Relaxed structures: Fm-3m PaAs(100) on Im-3m Cs(100)

9 cells of PaAs(100) on 4 of Cs(100), with [01-1] along [001]; the film is strained by +0.7% and +0.7% in the plane and +0.0% along its normal. The learned potential PET-MAD placed the film on the substrate, for up to three pairs of terminations. DFT then relaxed up to 6 Å on each side of the interface, with the rest of the substrate held and the rest of the film rigid, and the same atoms of each slab alone.

The interface (36 As, 16 Cs and 36 Pa atoms), relaxed in r2SCAN+rVV10:
88
Lattice="12.3211 0 0 0 12.3211 0 0 0 34.56" pbc="T T F"
Cs 3.081 3.079 6.762
Cs 9.242 3.079 6.762
Cs 3.081 9.239 6.762
Cs 9.242 9.239 6.762
Cs 0.001 6.155 9.84
Cs 6.162 6.155 9.84
Cs 0.001 12.316 9.84
Cs 6.162 12.316 9.84
Cs 3.06 9.161 12.705
Cs 3.069 3.212 12.897
Cs 9.245 9.294 12.969
Cs 9.236 3.075 13.143
Cs 5.777 12.259 15.647
Cs 0.303 12.262 15.674
Cs 0.045 6.303 15.822
Cs 6.127 6.349 15.792
As 2.964 0.377 18.752
As 2.96 4.507 18.786
As 7.064 4.503 18.835
As 11.189 4.503 18.83
As 2.96 8.581 18.793
As 7.058 8.587 18.794
As 11.193 8.588 18.792
As 7.074 0.386 18.876
As 11.181 0.385 18.868
Pa 0.932 2.453 19.229
Pa 4.999 2.454 19.227
Pa 9.13 2.458 19.205
Pa 9.13 6.556 19.232
Pa 9.129 10.631 19.208
Pa 0.926 6.552 19.31
Pa 5 6.552 19.298
Pa 0.93 10.635 19.259
Pa 4.999 10.633 19.255
Pa 2.971 0.404 21.844
Pa 7.082 0.405 21.874
Pa 11.188 0.399 21.871
Pa 2.971 4.507 21.859
Pa 7.081 4.505 21.866
Pa 11.191 4.51 21.863
Pa 2.98 8.621 21.862
Pa 7.082 8.612 21.857
Pa 11.186 8.613 21.858
As 0.915 2.449 22.011
As 5.026 2.45 22.009
As 9.137 2.453 21.995
As 5.029 6.557 22.048
As 9.132 6.556 22.013
As 0.917 10.668 22.027
As 5.032 10.673 22.024
As 9.131 10.668 21.998
As 0.92 6.564 22.055
As 2.975 0.411 24.748
As 7.082 0.411 24.748
As 11.189 0.411 24.748
As 2.975 4.518 24.748
As 7.082 4.518 24.748
As 11.189 4.518 24.748
As 2.975 8.625 24.748
As 7.082 8.625 24.748
As 11.189 8.625 24.748
Pa 0.926 2.463 24.851
Pa 5.033 2.463 24.851
Pa 9.14 2.463 24.851
Pa 0.926 6.57 24.851
Pa 5.033 6.57 24.851
Pa 9.14 6.57 24.851
Pa 0.926 10.677 24.851
Pa 5.033 10.677 24.851
Pa 9.14 10.677 24.851
Pa 2.98 0.385 27.483
Pa 7.087 0.385 27.483
Pa 11.194 0.385 27.483
Pa 2.98 4.492 27.483
Pa 7.087 4.492 27.483
Pa 11.194 4.492 27.483
Pa 2.98 8.599 27.483
Pa 7.087 8.599 27.483
Pa 11.194 8.599 27.483
As 0.92 2.431 27.84
As 5.028 2.431 27.84
As 9.135 2.431 27.84
As 0.92 6.538 27.84
As 5.028 6.538 27.84
As 9.135 6.538 27.84
As 0.92 10.645 27.84
As 5.028 10.645 27.84
As 9.135 10.645 27.84

The strained slab of Fm-3m PaAs(100) alone (36 As and 36 Pa atoms), relaxed in r2SCAN+rVV10:
72
Lattice="12.3211 0 0 0 12.3211 0 0 0 22.4" pbc="T T F"
As 2.979 0.435 6.681
As 7.086 0.435 6.681
As 11.193 0.435 6.681
As 2.979 4.542 6.681
As 7.086 4.542 6.681
As 11.193 4.542 6.681
As 2.979 8.649 6.681
As 7.086 8.649 6.681
As 11.193 8.649 6.681
Pa 0.925 2.489 7.056
Pa 5.032 2.489 7.056
Pa 9.139 2.489 7.056
Pa 0.925 6.596 7.056
Pa 5.032 6.596 7.056
Pa 9.139 6.596 7.056
Pa 0.925 10.703 7.056
Pa 5.032 10.703 7.056
Pa 9.139 10.703 7.056
Pa 2.978 0.442 9.703
Pa 7.085 0.442 9.703
Pa 11.192 0.442 9.703
Pa 2.978 4.549 9.703
Pa 7.085 4.549 9.703
Pa 11.192 4.549 9.703
Pa 2.978 8.656 9.703
Pa 7.085 8.656 9.703
Pa 11.192 8.656 9.703
As 0.924 2.496 9.838
As 5.031 2.496 9.838
As 9.138 2.496 9.838
As 0.924 6.603 9.838
As 5.031 6.603 9.838
As 9.138 6.603 9.838
As 0.924 10.71 9.838
As 5.031 10.71 9.838
As 9.138 10.71 9.838
As 2.974 0.444 12.579
As 7.082 0.444 12.579
As 11.189 0.444 12.579
As 2.974 4.551 12.579
As 7.082 4.551 12.579
As 11.189 4.551 12.579
As 2.974 8.658 12.579
As 7.082 8.658 12.579
As 11.189 8.658 12.579
Pa 0.926 2.496 12.681
Pa 5.033 2.496 12.681
Pa 9.14 2.496 12.681
Pa 0.926 6.603 12.681
Pa 5.033 6.603 12.681
Pa 9.14 6.603 12.681
Pa 0.926 10.71 12.681
Pa 5.033 10.71 12.681
Pa 9.14 10.71 12.681
Pa 2.979 0.418 15.313
Pa 7.086 0.418 15.313
Pa 11.193 0.418 15.313
Pa 2.979 4.525 15.313
Pa 7.086 4.525 15.313
Pa 11.193 4.525 15.313
Pa 2.979 8.632 15.313
Pa 7.086 8.632 15.313
Pa 11.193 8.632 15.313
As 0.92 2.464 15.67
As 5.027 2.464 15.67
As 9.134 2.464 15.67
As 0.92 6.571 15.67
As 5.027 6.571 15.67
As 9.134 6.571 15.67
As 0.92 10.678 15.67
As 5.027 10.678 15.67
As 9.134 10.678 15.67
